Relaxed structures: amorphous SiO2/HfO2 with an oxide layer of 50% Al and 50% Be

Each slab has the added oxide between SiO2 below and HfO2 above. Learned potentials melted, quenched and relaxed it. DFT then relaxed only its middle, for up to 12 steps.

A slab (Al4Be4Hf24O106Si24), relaxed in r2SCAN:
162
Lattice="10.5 0 0 0 10.5 0 0 0 28" pbc="T T F"
O 0.125 0.099 5.212
O 0.422 7.996 5.269
O 2.744 9.601 5.419
O 8.546 9.056 5.516
O 8.246 1.367 5.636
Si 1.164 9.407 5.678
O 7.656 3.997 5.821
O 8.871 6.288 5.779
Si 9.131 0.048 5.919
Si 9.46 7.758 5.999
O 4.395 0.877 6.369
O 6.388 6.367 6.356
O 4.925 8.612 6.434
Si 7.792 2.586 6.626
Si 7.702 5.45 6.555
Si 3.871 9.848 6.604
O 3.899 6.18 7.076
Si 5.206 7.167 7.117
O 3.931 3.467 7.18
O 6.352 2.299 7.28
O 1.158 9.436 7.289
Si 4.771 2.083 7.412
O 9.299 10.493 7.548
O 9.624 7.905 7.635
O 8.867 2.793 7.837
Si 3.706 4.853 8.012
Si 10.282 9.322 8.096
O 7.91 5.144 8.161
O 3.472 9.816 8.191
O 2.251 5.004 8.711
O 5.641 7.363 8.682
O 4.45 1.598 8.925
Si 8.786 3.986 8.948
O 4.741 5.001 9.246
Si 4.155 0.092 9.418
O 10.256 4.569 9.393
O 0.028 9.637 9.663
O 5.568 9.876 9.74
Si 1.113 5.319 9.767
Si 5.04 6.456 9.934
O 1.053 6.942 10.012
O 8.172 3.426 10.304
O 8.092 9.553 10.489
O 3.156 0.15 10.647
O 3.659 7.079 10.631
O 6.868 1.296 10.925
Si 9.585 9.915 10.93
Si 6.643 10.171 10.894
O 6.059 6.165 11.121
Si 2.168 6.899 11.238
O 1.848 5.187 11.339
O 9.504 1.148 11.362
Si 8.053 2.25 11.387
O 2.841 2.734 11.463
Si 2.88 1.19 11.877
O 10.082 9.169 12.232
O 1.353 0.732 12.285
Be 2.345 3.888 12.273
O 6.168 9.678 12.309
O 1.75 7.712 12.545
Si 0.039 1.525 12.741
Si 6.155 6.069 12.747
O 8.201 2.769 12.845
O 0.497 3.085 12.947
O 3.911 0.871 13.036
O 7.738 6.333 13.001
O 5.62 4.696 13.449
O 5.257 7.221 13.429
Si 0.486 8.409 13.381
Al 5.406 0.175 13.486
O 2.574 4.096 13.891
O 9.861 0.948 14.047
O 10.019 7.245 13.957
O 6.469 1.346 14.232
Be 7.727 2.2 14.203
Si 8.475 6.906 14.33
Si 1.164 3.44 14.454
O 0.993 9.36 14.56
O 7.628 8.188 14.903
O 5.192 9.833 15.021
Hf 4.577 4.321 15.114
O 1.552 2.041 15.231
Hf 5.465 7.929 15.241
Al 0.403 0.343 15.354
O 0.15 4.238 15.369
O 8.404 5.655 15.4
O 8.223 2.776 15.528
Be 5.796 1.165 15.626
Be 9.087 4.137 15.617
O 3.857 6.083 15.662
O 4.636 2.317 15.845
O 9.558 0.08 16.63
O 6.014 4.681 16.61
O 1.518 0.282 16.843
O 6.879 0.774 16.872
O 4.27 8.15 16.885
Hf 2.856 2.028 16.979
O 3.26 4.087 17.003
O 6.657 7.556 16.999
O 1.772 7.42 17.095
Al 2.747 5.872 17.183
O 9.193 7.575 17.216
Hf 7.97 9.308 17.204
O 3.994 0.376 17.308
Al 7.884 2.394 17.273
O 8.823 4.07 17.327
Hf 7.82 5.886 17.423
Hf 2.667 9.208 17.462
O 1.164 5.417 18.199
O 1.136 2.345 18.271
Hf 0.009 0.461 18.439
O 6.475 2.647 18.421
Hf 5.084 4.188 18.378
Hf 5.489 0.794 18.541
Hf 0.205 7.325 18.469
Hf 10.42 3.931 18.551
Hf 5.278 7.639 18.559
O 6.392 9.438 18.61
O 3.824 5.971 18.73
O 9.081 2.052 18.761
O 1.064 9.203 18.793
O 3.952 2.365 18.902
O 6.394 5.801 18.879
O 8.989 9.536 18.935
O 9.225 5.814 19.028
O 3.789 9.1 19.099
O 5.01 0.552 20.601
O 10.262 0.554 20.613
O 5.01 4.059 20.606
O 10.261 4.056 20.614
O 5.009 7.552 20.603
O 10.262 7.551 20.613
O 2.483 0.552 20.799
O 7.734 0.554 20.803
O 2.48 4.056 20.793
O 7.735 4.054 20.803
O 2.48 7.55 20.799
O 7.734 7.554 20.805
Hf 3.599 2.305 21.081
Hf 8.852 2.304 21.093
Hf 3.6 5.804 21.085
Hf 8.852 5.806 21.097
Hf 3.598 9.302 21.083
Hf 8.85 9.304 21.095
Hf 1.017 0.552 22.194
Hf 6.26 0.552 22.187
Hf 1.018 4.053 22.194
Hf 6.264 4.054 22.19
Hf 1.015 7.551 22.197
Hf 6.259 7.553 22.191
O 2.165 2.306 22.61
O 4.967 2.305 22.555
O 7.408 2.304 22.614
O 10.222 2.304 22.568
O 2.164 5.799 22.617
O 4.966 5.812 22.564
O 7.408 5.802 22.619
O 10.219 5.809 22.573
O 2.165 9.3 22.616
O 4.967 9.305 22.556
O 7.409 9.304 22.619
O 10.223 9.305 22.566

A slab (Al4Be4Hf24O106Si24), relaxed in r2SCAN:
162
Lattice="10.5 0 0 0 10.5 0 0 0 28" pbc="T T F"
O 7.008 1.477 5.337
O 7.602 4.289 5.37
O 7.91 9.407 5.422
O 3.692 1.853 5.537
O 3.615 4.779 5.638
O 8.846 6.849 5.595
O 2.352 7.379 5.713
O 5.194 10.15 5.741
O 0.074 8.82 5.946
O 2.514 9.981 6.039
Si 6.789 10.482 5.981
Si 7.038 2.917 6.107
Si 9.007 8.393 6.148
Si 7.943 5.652 6.242
Si 3.836 0.393 6.291
Si 3.943 3.288 6.292
Si 1.629 8.667 6.434
Si 2.973 6.073 6.46
O 5.534 3.272 6.648
O 6.534 6.389 6.555
O 1.665 5.462 7.211
O 8.116 2.613 7.273
O 2.869 3.189 7.521
O 4.109 6.675 7.466
O 8.678 5.124 7.606
O 6.96 10.434 7.602
O 8.649 8.45 7.746
O 0.127 3.354 7.825
O 3.984 0.674 7.897
Si 5.672 6.67 7.886
Si 1.584 4.051 7.989
Si 9.042 3.619 8.121
O 1.655 8.47 8.06
Si 7.398 9.168 8.522
O 6.181 8.06 8.582
O 5.913 5.393 8.854
Si 3.92 0.378 9.529
O 1.731 4.434 9.579
Si 1.953 8.353 9.626
O 9.064 3.5 9.784
O 2.811 6.989 9.828
O 2.919 9.623 9.937
O 7.807 9.62 10
O 5.418 0.083 10.154
O 3.382 1.675 10.269
O 0.661 1.859 10.407
O 5.921 3.481 10.409
Si 5.509 5.041 10.37
Si 2.447 5.581 10.511
O 0.582 8.064 10.498
O 3.941 5.007 10.845
Si 6.847 0.046 10.926
Si 10.113 2.919 10.87
O 7.609 1.523 10.985
Be 2.111 2.021 10.952
O 6.465 5.979 11.271
Si 6.795 2.797 11.562
O 1.318 5.852 11.649
O 9.136 6.208 11.564
Si 0.11 7.002 11.7
O 7.733 3.942 12.21
Si 7.753 5.611 12.207
O 2.379 2.706 12.338
O 10.261 3.402 12.361
O 6.824 10.013 12.431
O 5.672 2.163 12.562
Al 4.071 2.995 12.75
O 0.007 7.764 13.066
Al 1.091 3.17 13.534
O 4.679 4.48 13.471
O 7.293 5.954 13.733
O 8.97 0.379 13.798
Si 7.469 10.157 13.925
Be 5.787 1.964 14.22
Be 6.111 4.849 14.242
O 5.08 7.931 14.176
O 4.077 2.134 14.383
O 1.996 4.355 14.446
O 3.183 9.755 14.448
O 0.788 1.56 14.505
O 2.372 7.279 14.464
O 7.593 8.745 14.617
Al 0.636 7.838 14.659
O 6.645 0.784 14.808
O 6.454 3.325 14.835
Si 3.652 8.234 14.801
Si 10.117 0.379 14.947
Al 6.589 7.315 14.954
O 0.366 9.496 15.165
Be 1.887 5.791 15.264
Hf 2.726 0.894 15.379
Hf 3.966 4.069 15.42
O 5.595 5.716 15.476
O 0.447 6.357 15.619
O 9.756 3.496 15.892
Hf 7.892 2.656 16.055
O 9.339 0.944 16.337
O 3.013 5.538 16.424
O 8.562 7.001 16.547
O 3.824 8.163 16.469
O 2.698 2.824 16.564
O 4.217 0.658 16.701
O 6.247 7.81 16.795
Hf 9.695 5.416 16.96
O 1.552 0.623 17.052
O 7.827 4.317 17.184
O 4.929 4.178 17.328
Hf 4.809 6.369 17.279
Hf 5.216 9.554 17.253
Hf 0.467 2.441 17.363
O 7.01 1.987 17.736
O 0.869 4.447 17.766
Hf 7.932 7.608 18.31
O 6.887 9.655 18.299
Hf 2.816 4.123 18.366
Hf 8.382 0.48 18.462
Hf 3.027 0.935 18.474
Hf 6.495 3.986 18.623
O 6.449 6.001 18.619
O 9.535 2.167 18.753
O 9.314 6.116 18.827
O 9.322 9.284 18.812
O 4.104 9.63 18.833
O 1.699 2.395 18.943
O 4.266 2.467 18.943
O 3.795 5.833 18.927
O 8.089 0.636 20.52
O 2.84 0.654 20.521
O 2.84 4.147 20.514
O 8.09 4.137 20.515
O 8.09 7.64 20.518
O 2.839 7.656 20.518
O 0.119 0.647 20.716
O 5.369 0.645 20.713
O 0.119 4.144 20.716
O 5.369 4.144 20.71
O 0.117 7.649 20.718
O 5.369 7.648 20.712
Hf 4.254 2.395 20.999
Hf 9.505 2.394 21.002
Hf 4.257 5.896 20.996
Hf 9.507 5.893 21.001
Hf 4.253 9.397 21.003
Hf 9.503 9.396 21.005
Hf 1.59 0.649 22.108
Hf 6.838 0.64 22.105
Hf 1.595 4.147 22.102
Hf 6.842 4.139 22.1
Hf 1.592 7.65 22.104
Hf 6.84 7.64 22.103
O 0.444 2.399 22.532
O 2.887 2.403 22.476
O 5.693 2.393 22.527
O 8.134 2.388 22.473
O 0.449 5.899 22.527
O 2.89 5.9 22.468
O 5.696 5.893 22.524
O 8.139 5.884 22.473
O 0.442 9.402 22.534
O 2.885 9.401 22.478
O 5.692 9.393 22.531
O 8.134 9.385 22.479

A slab (Al4Be4Hf24O106Si24), relaxed in r2SCAN:
162
Lattice="10.5 0 0 0 10.5 0 0 0 28" pbc="T T F"
O 0.666 5.363 5.14
O 9.705 2.914 5.222
O 2.442 7.147 5.51
O 10.183 0.298 5.649
O 4.953 0.424 5.581
O 7.594 1.298 5.66
O 0.193 8.203 5.747
O 2.316 9.972 5.747
Si 9.18 1.547 5.999
Si 10.303 4.247 5.956
O 4.221 5.457 5.988
Si 0.956 6.766 5.964
O 5.508 2.968 6.116
O 4.506 8.368 6.209
Si 0.749 9.684 6.212
Si 6.073 1.426 6.263
O 6.653 5.391 6.254
Si 3.874 9.891 6.284
O 9.153 5.271 6.415
Si 3.725 6.947 6.446
Si 5.353 4.503 6.633
O 0.578 3.699 7.277
Si 7.882 5.614 7.259
O 9.308 1.839 7.597
O 0.909 6.389 7.563
O 6.154 0.969 7.829
O 0.769 9.697 7.846
O 3.804 10.355 7.848
O 7.91 7.113 7.91
O 3.369 6.848 8.042
O 5.13 4.514 8.254
Si 10.492 2.656 8.373
O 7.689 4.542 8.48
Si 2.011 6.292 8.748
Si 4.909 0.551 8.797
O 1.204 1.643 8.75
Si 0.882 0.087 9.227
Si 7.278 7.403 9.307
Si 6.292 4.704 9.373
O 1.579 7.704 9.467
O 4.344 1.731 9.724
O 9.946 3.418 9.65
O 6.233 6.349 9.784
O 5.659 9.961 9.769
O 9.985 0.04 10.059
O 1.978 5.345 10.058
O 7.884 8.55 10.135
O 1.991 9.997 10.286
O 6.127 3.916 10.714
Si 2.335 8.443 10.654
O 3.956 8.403 10.738
Si 9.437 3.301 11.191
Si 4.993 9.525 11.187
Si 3.851 1.779 11.304
O 8.713 1.858 11.391
O 2.3 2.056 11.392
O 8.488 4.63 11.392
Si 9.562 0.472 11.599
Si 1.613 5.899 11.67
Si 7.74 8.576 11.802
O 4.418 0.331 11.906
O 0.022 6.107 11.869
O 2.067 7.467 11.927
O 6.099 8.63 12.075
O 4.482 2.935 12.246
O 8.235 7.143 12.225
O 8.446 9.912 12.207
O 0.067 3.426 12.276
Si 5.64 4.06 12.314
Si 9.075 5.744 12.444
O 0.278 0.398 12.575
O 2.305 4.831 12.606
O 5.233 5.605 12.565
Al 1.729 3.173 12.659
Be 1.535 0.647 13.359
Al 5.345 7.102 13.409
O 6.641 3.533 13.454
O 8.762 5.286 13.939
O 1.971 2.074 13.989
O 2.455 10.165 14.081
O 4.288 8.224 14.227
O 6.674 7.282 14.492
Be 2.698 8.66 14.476
O 9.24 2.148 14.682
Hf 8.003 3.615 14.871
O 1.541 7.806 14.993
Be 0.12 8.389 15.064
O 9.724 7.206 15.377
O 7.264 10.237 15.402
Al 8.076 6.716 15.52
Hf 2.823 1.117 15.593
Hf 5.76 8.941 15.696
O 10.27 9.763 15.727
Hf 8.839 0.708 15.951
Be 0.828 6.677 16.02
O 4.711 0.307 16.067
O 1.184 5.181 16.209
O 7.842 5.074 16.344
O 3.955 2.82 16.372
O 7.413 2.419 16.55
O 7.343 7.919 16.737
O 2.339 9.973 16.687
O 1.433 2.151 16.78
Hf 2.426 4.072 17.135
O 4.503 8.31 17.141
Hf 5.55 2.072 17.369
O 0.752 7.464 17.555
Hf 0.588 9.535 17.645
O 9.717 0.631 17.805
O 3.641 5.467 17.782
Hf 7.762 4.408 18.341
Hf 3.655 9.938 18.271
O 5.099 0.725 18.628
O 6.333 6.029 18.615
Hf 0.555 2.025 18.673
Hf 4.412 6.946 18.688
Hf 7.549 7.64 18.687
O 6.089 3.374 18.805
O 9.001 6.027 18.767
O 1.726 0.335 18.852
O 9.353 3.29 18.999
O 1.961 3.474 19.009
Al 10.445 6.979 19.005
O 2.731 8.371 19.122
O 9.483 8.546 19.079
O 5.839 8.56 19.193
O 0.58 2.008 20.776
O 4.082 2.006 20.771
O 7.581 2.01 20.771
O 0.588 7.259 20.758
O 4.082 7.257 20.769
O 7.582 7.259 20.762
O 0.588 4.534 20.96
O 4.085 4.533 20.961
O 7.585 4.537 20.959
O 0.586 9.789 20.955
O 4.087 9.785 20.968
O 7.584 9.787 20.962
Hf 2.334 8.671 21.247
Hf 9.335 8.674 21.241
Hf 2.336 3.418 21.255
Hf 5.835 3.42 21.25
Hf 9.334 3.422 21.256
Hf 5.836 8.671 21.252
Hf 0.588 6.011 22.344
Hf 7.586 6.009 22.347
Hf 0.584 0.753 22.356
Hf 4.086 0.757 22.357
Hf 7.585 0.758 22.355
Hf 4.087 6.004 22.352
O 2.335 2.05 22.731
O 5.833 2.051 22.726
O 9.328 2.054 22.733
O 2.33 7.303 22.722
O 5.838 7.3 22.724
O 9.336 7.305 22.712
O 2.337 4.86 22.776
O 5.836 4.858 22.775
O 9.337 4.865 22.774
O 2.331 10.108 22.775
O 5.838 10.108 22.783
O 9.337 10.11 22.772

A slab (Al4Be4Hf24O106Si24), relaxed in r2SCAN:
162
Lattice="10.5 0 0 0 10.5 0 0 0 28" pbc="T T F"
O 6.724 8.22 5.049
O 9.567 7.525 5.071
O 1.742 6.793 5.527
O 4.538 7.1 5.57
Si 8.147 7.855 5.839
Si 0.199 6.823 6.049
Si 5.357 8.448 5.988
O 7.968 3.675 6.219
O 10.166 5.298 6.299
Si 3.17 6.574 6.299
O 4.016 9.436 6.33
O 6.979 1.038 6.512
O 5.403 3.307 6.499
O 3.407 5.007 6.55
O 8.493 9.266 6.621
O 7.877 6.436 6.683
Si 6.842 2.643 6.847
Si 8.683 5.002 6.905
O 6.141 8.973 7.345
Si 7.304 10.127 7.332
Si 4.506 4.257 7.466
O 0.11 7.643 7.451
O 3.148 7.397 7.703
Si 3.329 9.028 7.778
O 1.824 9.548 8.028
O 5.345 5.358 8.379
O 6.963 2.756 8.457
O 3.683 3.305 8.477
O 8.854 4.557 8.478
Si 0.592 8.653 8.615
O 7.638 0.006 8.859
O 9.391 1.949 9.105
O 4.172 9.455 9.094
O 10.077 9.801 9.098
Si 8.36 3.199 9.206
Si 9.046 0.415 9.607
O 0.84 7.674 9.898
Si 3.549 3.318 10.049
Si 5.217 5.751 9.98
O 4.723 7.245 10.285
Si 4.354 8.784 10.504
O 2.038 2.991 10.565
O 4.048 4.785 10.562
O 4.506 2.269 10.814
O 8.233 3.597 10.76
O 6.622 5.626 10.758
O 9.195 6.163 11.168
O 5.551 9.579 11.224
O 8.981 0.504 11.253
Al 0.378 6.634 11.25
Si 8.034 5.098 11.381
O 2.993 9.027 11.377
O 1.199 5.129 11.724
Si 1.702 3.671 12
Si 4.551 2.459 12.426
O 0.982 7.571 12.701
Si 2.456 8.233 12.664
Si 5.527 10.204 12.705
Si 8.547 0.583 12.822
O 6.979 0.315 12.916
O 3.143 3.28 12.891
O 5.805 3.277 12.901
O 4.474 0.921 12.975
O 7.896 4.791 12.996
O 3.492 7.024 13.028
O 0.815 2.906 13.157
Be 4.89 7.403 13.5
O 8.742 2.104 13.575
O 5.098 8.966 13.663
O 9.257 9.902 13.683
Be 10.052 2.886 14.046
Al 7.121 3.157 14.035
O 2.453 9.036 14.116
Al 7.516 5.943 14.285
O 5.872 6.575 14.338
O 8.692 7.227 14.3
O 2.353 5.235 14.748
Si 9 8.723 14.811
Be 3.923 9.222 14.805
Hf 2.167 3.36 14.939
O 6.394 1.87 15.032
Hf 2.022 7.125 15.101
O 7.304 4.481 15.335
O 0.115 3.519 15.401
O 3.842 2.503 15.554
O 4.34 10.442 15.591
Si 5.009 1.389 15.672
Be 5.188 6.802 15.703
O 3.853 7.607 15.679
O 10.397 8.735 15.711
O 7.725 9.151 15.753
O 1.327 6.388 16.904
O 1.414 1.038 16.965
O 5.82 6.335 17.018
O 5.665 1.136 17.228
O 2.086 3.766 17.199
O 8.914 5.847 17.222
O 8.798 3.288 17.253
Hf 0.009 4.439 17.271
Hf 0.282 9.959 17.318
O 8.915 0.383 17.361
Hf 7.161 4.559 17.392
Hf 7.012 9.99 17.372
O 2.227 8.998 17.517
O 5.244 3.837 17.596
O 5.124 9.067 17.733
Al 3.592 4.247 18.026
Si 3.62 9.422 18.269
O 7.36 8.331 18.567
O 10.493 8.319 18.633
Hf 1.792 1.92 18.699
Hf 8.889 1.895 18.748
Hf 1.776 7.154 18.709
Hf 8.936 7.044 18.797
Hf 5.518 7.242 18.755
Hf 5.49 2.17 18.896
O 0.152 3.081 18.851
O 3.536 5.724 18.978
O 3.527 0.332 19.072
O 7.207 3.139 19.056
O 0.215 0.51 19.227
O 7.105 0.562 19.229
O 3.551 2.898 19.17
O 0.186 5.762 19.196
O 7.106 5.825 19.209
O 3.605 8.156 19.318
O 1.87 1.603 20.87
O 5.382 1.604 20.867
O 8.875 1.61 20.868
O 1.879 6.852 20.863
O 5.374 6.855 20.865
O 8.874 6.857 20.862
O 1.876 4.323 21.059
O 5.375 4.325 21.055
O 8.875 4.33 21.063
O 1.873 9.575 21.06
O 5.375 9.577 21.064
O 8.874 9.58 21.059
Hf 0.127 5.442 21.345
Hf 3.625 5.441 21.346
Hf 7.124 5.444 21.345
Hf 0.124 0.195 21.351
Hf 3.624 0.189 21.351
Hf 7.125 0.195 21.352
Hf 5.376 2.858 22.45
Hf 1.873 8.103 22.448
Hf 8.873 8.107 22.447
Hf 1.874 2.856 22.453
Hf 8.875 2.857 22.454
Hf 5.374 8.104 22.451
O 0.122 1.562 22.828
O 3.627 1.561 22.82
O 7.129 1.563 22.828
O 0.127 6.811 22.817
O 3.625 6.809 22.821
O 7.124 6.812 22.82
O 0.126 4.005 22.877
O 3.626 4.003 22.876
O 7.122 4.006 22.874
O 0.123 9.252 22.876
O 3.621 9.251 22.879
O 7.125 9.253 22.877

A slab (Al4Be4Hf24O106Si24), relaxed in r2SCAN:
162
Lattice="10.5 0 0 0 10.5 0 0 0 28" pbc="T T F"
O 8.241 4.316 5.159
O 5.349 4.508 5.291
O 0.232 5.026 5.278
O 10.277 2.437 5.68
O 2.716 5.594 5.692
O 0.695 7.567 5.748
Si 9.689 3.949 5.864
O 0.072 10.287 5.927
Si 6.854 4.629 5.973
O 8.18 1.117 6.12
Si 1.188 6.043 6.095
O 2.595 9.152 6.107
Si 3.985 4.705 6.217
O 5.634 1.477 6.34
Si 0.996 9.025 6.415
Si 9.772 1.103 6.478
O 3.477 3.138 6.455
O 6.851 6.189 6.483
O 5.046 8.304 6.92
Si 7.044 1.832 7.035
O 6.988 3.467 7.125
Si 4.295 1.884 7.152
Si 3.743 9.258 7.256
Si 5.669 6.847 7.422
O 3.729 0.395 7.47
O 9.613 4.097 7.491
O 4.532 5.652 7.467
O 0.929 5.877 7.706
O 0.747 9.041 8.025
O 9.845 1.242 8.13
O 7.288 1.22 8.531
O 4.702 2.615 8.537
Si 10.188 5.199 8.53
O 3.22 8.6 8.649
O 8.946 6.193 8.814
O 6.398 7.083 8.847
O 8.397 9.134 8.826
Si 8.627 0.312 8.944
Si 7.955 7.476 9.257
Si 1.716 8.838 9.281
O 0.24 4.545 9.91
Si 5.406 2.572 10.049
O 1.202 7.559 10.088
O 1.433 10.104 10.267
O 8.615 0.79 10.509
O 6.983 2.997 10.466
O 5.685 1.058 10.719
O 7.806 7.382 10.837
O 4.55 3.526 11.027
Si 7.237 1.501 11.138
O 2.082 3.268 11.43
Si 0.972 4.451 11.355
O 1.802 5.805 11.733
Si 1.04 7.223 11.668
Si 1.59 10.141 11.888
O 3.134 0.092 12.05
O 9.134 9.205 12.01
O 10.046 6.818 12.081
Si 3.49 3.481 12.227
Si 8.681 7.693 12.152
O 10.403 4.128 12.53
O 1.459 8.596 12.466
Al 9.228 0.228 12.743
O 0.505 0.599 12.697
O 7.627 1.142 12.681
O 3.833 2.246 13.322
O 3.439 4.549 13.419
O 7.861 7.27 13.447
Si 3.701 0.596 13.48
O 5.146 0.065 13.883
Si 0.012 3.773 14.095
Be 1.259 1.233 14.413
O 1.399 2.896 14.366
O 9.158 2.871 14.351
O 4.991 6.461 14.427
O 8.822 10.273 14.428
O 2.524 0.363 14.525
O 2.064 7.086 14.59
Hf 6.9 0.075 14.758
Al 3.107 3.47 14.803
Be 1.235 8.207 14.822
Hf 6.766 6.625 14.938
O 7.375 4.726 15.1
O 10.47 4.952 15.19
Al 3.466 6.407 15.226
O 6.835 2.092 15.448
Si 7.955 3.286 15.364
O 6.487 8.656 15.413
O 0.242 1.012 15.536
Be 9.926 10.178 15.541
O 0.28 8.87 15.725
O 3.109 4.84 16.029
O 3.669 2.54 16.262
O 3.822 7.429 16.751
O 6.642 0.089 16.858
O 8.748 3.35 16.875
O 4.192 10.381 17.044
O 6.393 6.613 17.125
Hf 5.43 8.709 17.136
O 9.351 10.275 17.136
Hf 5.32 1.72 17.208
Hf 10.393 5.168 17.166
O 9.474 7.03 17.181
Hf 10.413 1.74 17.327
O 1.04 3.397 17.451
O 5.825 3.73 17.543
Al 10.357 8.665 17.489
Hf 3 3.824 17.808
Be 5.665 5.275 18.052
O 1.571 5.702 18.068
O 1.544 8.672 18.213
O 1.252 0.883 18.35
Hf 2.858 7.13 18.496
Hf 2.87 10.418 18.548
Hf 7.931 6.938 18.583
O 6.821 8.708 18.628
Hf 7.922 10.465 18.57
Hf 7.603 3.495 18.692
O 6.671 1.647 18.798
O 3.898 1.851 18.804
O 4.139 5.356 18.759
O 9.258 5.07 18.896
O 9.174 1.758 18.986
O 4.13 8.713 19.034
O 9.33 8.709 19.048
O 6.788 5.308 19.162
O 2.911 3.49 20.654
O 8.16 3.484 20.654
O 2.91 6.985 20.653
O 8.159 6.987 20.653
O 2.909 10.484 20.652
O 8.159 10.486 20.654
O 0.19 3.485 20.85
O 5.438 6.987 20.849
O 5.439 3.485 20.851
O 0.188 6.981 20.85
O 0.186 10.484 20.85
O 5.439 10.486 20.85
Hf 4.327 1.735 21.134
Hf 9.575 1.735 21.136
Hf 4.325 5.236 21.137
Hf 9.575 5.232 21.137
Hf 4.325 8.736 21.136
Hf 9.574 8.732 21.136
Hf 1.663 3.484 22.24
Hf 6.912 3.485 22.24
Hf 1.662 6.982 22.24
Hf 6.911 6.985 22.239
Hf 1.661 10.483 22.237
Hf 6.913 10.485 22.241
O 2.959 1.736 22.605
O 8.21 1.738 22.611
O 2.959 5.238 22.612
O 8.206 5.236 22.608
O 2.96 8.735 22.61
O 8.21 8.735 22.612
O 0.518 1.735 22.663
O 5.767 1.734 22.665
O 0.516 5.233 22.666
O 5.765 5.237 22.664
O 0.518 8.733 22.66
O 5.768 8.737 22.663

A slab (Al4Be4Hf24O106Si24), relaxed in r2SCAN:
162
Lattice="10.5 0 0 0 10.5 0 0 0 28" pbc="T T F"
O 6.974 1.133 5.139
O 4.211 0.313 5.32
O 9.504 0.503 5.329
O 8.792 3.213 5.329
O 1.548 0.157 5.363
Si 8.408 1.641 5.728
O 10.424 8.464 5.857
Si 5.689 0.572 5.99
Si 2.854 0.858 6.036
O 9.564 5.928 5.977
Si 0.152 10.073 6.023
O 3.076 2.492 6.111
Si 8.686 4.574 6.274
O 7.142 5.053 6.256
O 6.045 9.573 6.484
Si 9.586 7.378 6.754
O 4.683 4.481 6.873
O 8.088 7.968 6.854
O 5.433 1.809 7.026
Si 4.251 2.934 7.172
Si 5.97 5.375 7.32
O 8.391 1.663 7.363
O 5.741 6.997 7.399
Si 6.633 8.383 7.397
O 2.651 0.529 7.646
O 0.504 2.255 7.701
O 0.215 10.229 7.658
O 9.149 4.119 7.768
Si 9.465 2.589 8.165
Si 1.196 0.878 8.28
O 10.138 7.206 8.288
O 3.826 2.789 8.712
O 6.43 4.784 8.755
O 6.766 9.087 8.839
O 1.748 4.353 9.314
Si 3.238 3.953 9.715
O 9.389 2.197 9.758
O 4.157 5.299 9.802
O 1.129 0.799 9.883
Be 0.528 4.854 9.879
Si 10.055 7.291 9.907
Si 5.752 5.461 10.094
O 8.65 8 10.279
Si 7.09 8.371 10.268
O 10.067 5.763 10.434
O 6.176 7.008 10.357
O 0.838 8.063 10.51
Si 10.423 1.44 10.794
O 3.225 3.325 11.218
O 6.084 4.583 11.404
O 6.772 9.44 11.445
Be 1.851 8.287 11.497
O 0.659 2.672 11.566
O 9.897 0.397 11.87
Si 2.128 2.736 12.213
O 2.847 8.585 12.517
O 7.824 5.973 12.688
O 2.704 1.375 12.848
O 5.251 0.568 12.905
Si 6.529 5.013 12.89
O 9.407 8.22 12.895
Si 6.439 9.95 12.956
Al 9.385 9.916 13.202
O 10.302 5.818 13.406
O 1.823 3.76 13.466
O 2.512 6.139 13.463
Si 8.989 6.79 13.46
O 7.798 0.024 13.699
O 5.396 5.947 13.654
Si 3.936 0.86 13.802
O 6.705 3.735 13.826
O 6.075 8.689 13.838
Si 1.224 5.327 13.928
Si 2.956 8.543 14.117
Be 3.839 5.944 14.262
O 3.473 10.019 14.572
Al 5.87 7.301 14.74
O 1.456 8.375 14.762
O 8.306 7.056 14.935
O 4.002 7.508 14.942
O 4 2.031 14.966
O 9.912 10.032 14.976
Hf 2.405 3.317 15.495
Al 7.129 3.481 15.452
O 1.099 4.941 15.484
O 6.038 0.585 15.567
O 8.361 2.201 15.642
O 3.774 5.02 15.635
O 0.981 2.031 15.679
Si 0.614 9.276 15.8
Hf 7.935 0.231 15.997
Be 9.27 3.38 16.134
O 8.333 4.657 16.065
O 6.042 6.681 16.425
O 1.578 10.165 16.759
Hf 4.994 1.442 16.941
O 6.04 3.238 16.851
Hf 8.203 6.687 16.883
O 10.383 8.233 16.902
O 7.429 8.822 16.912
Hf 4.076 6.37 17.065
O 2.939 2.509 17.339
O 2.616 7.769 17.285
O 10.063 3.171 17.399
O 9.518 0.369 17.591
Hf 0.79 1.512 17.595
Al 1.076 6.847 17.729
O 9.997 6.041 17.873
O 6.741 0.646 17.969
O 2.171 5.43 17.984
O 4.305 10.377 18.004
O 7.7 5.437 18.546
O 4.677 5.171 18.554
Hf 2.786 9.298 18.632
Hf 6.342 9.324 18.608
Hf 6.347 3.964 18.757
Hf 9.987 9.334 18.782
Hf 2.989 3.863 18.85
Hf 9.537 4.326 18.857
O 1.172 0.063 19.142
O 4.65 8.129 19.123
O 1.036 7.936 19.227
O 8.181 8.376 19.237
O 4.716 2.695 19.253
O 1.137 2.953 19.269
O 8.083 2.97 19.287
O 2.876 4.032 20.888
O 6.388 4.03 20.891
O 9.884 4.032 20.891
O 2.88 9.28 20.883
O 6.388 9.28 20.885
O 9.883 9.281 20.884
O 2.879 1.503 21.083
O 6.384 1.502 21.081
O 9.881 1.504 21.086
O 2.882 6.752 21.084
O 6.38 6.751 21.08
O 9.88 6.751 21.084
Hf 1.13 2.619 21.375
Hf 4.631 2.617 21.367
Hf 8.133 2.621 21.373
Hf 1.13 7.866 21.366
Hf 4.632 7.867 21.368
Hf 8.131 7.868 21.366
Hf 2.88 0.028 22.47
Hf 6.383 0.032 22.47
Hf 9.881 0.028 22.471
Hf 2.88 5.28 22.475
Hf 6.381 5.283 22.474
Hf 9.88 5.281 22.477
O 4.628 3.986 22.839
O 8.136 3.986 22.85
O 1.133 9.232 22.84
O 4.632 9.235 22.839
O 8.134 9.235 22.841
O 1.13 1.174 22.901
O 4.632 1.176 22.893
O 8.13 1.178 22.9
O 1.133 3.985 22.851
O 1.129 6.428 22.898
O 4.632 6.428 22.901
O 8.127 6.429 22.898
